Relaxed structures: Fe3GeS4O

Biaxial strain was applied to Fe3GeS4O in the (0001) plane. Positive strain is tensile. Indices refer to the conventional cell of the ordered crystal (P-6m2). The atoms and the rest of the lattice relaxed, so that the only stress is the imposed one.

Fe3GeS4O (P-6m2), -1.2% biaxial strain in the (0001) plane, spin-polarized, relaxed in PBE (VASP):
{"group": "P-6m2", "cell": {"a": 6.954, "c": 3.628}, "sites": [["Fe", "3k", 0.1289, 0.2579, 0.5], ["Ge", "1e", "2/3", "1/3", 0], ["O", "1f", "2/3", "1/3", 0.5], ["S", "1d", "1/3", "2/3", 0.5], ["S", "3j", 0.2894, 0.1447, 0]]}

Fe3GeS4O (P-6m2), +1.2% biaxial strain in the (0001) plane, spin-polarized, relaxed in PBE (VASP):
{"group": "P-6m2", "cell": {"a": 7.122, "c": 3.56}, "sites": [["Fe", "3k", 0.1394, 0.2788, 0.5], ["Ge", "1e", "2/3", "1/3", 0], ["O", "1f", "2/3", "1/3", 0.5], ["S", "1d", "1/3", "2/3", 0.5], ["S", "3j", 0.2904, 0.1452, 0]]}

Fe3GeS4O (P-6m2), +2.4% biaxial strain in the (0001) plane, spin-polarized, relaxed in PBE (VASP):
{"group": "P-6m2", "cell": {"a": 7.207, "c": 3.546}, "sites": [["Fe", "3k", 0.1405, 0.2809, 0.5], ["Ge", "1e", "2/3", "1/3", 0], ["O", "1f", "2/3", "1/3", 0.5], ["S", "1d", "1/3", "2/3", 0.5], ["S", "3j", 0.2909, 0.1455, 0]]}

Fe3GeS4O (P-6m2), +2.4% biaxial strain in the (0001) plane, other dimensions held, spin-polarized, relaxed in PBE (VASP):
{"group": "P-6m2", "cell": {"a": 7.207, "c": 3.575}, "sites": [["Fe", "3k", 0.1401, 0.2801, 0.5], ["Ge", "1e", "2/3", "1/3", 0], ["O", "1f", "2/3", "1/3", 0.5], ["S", "1d", "1/3", "2/3", 0.5], ["S", "3j", 0.291, 0.1455, 0]]}
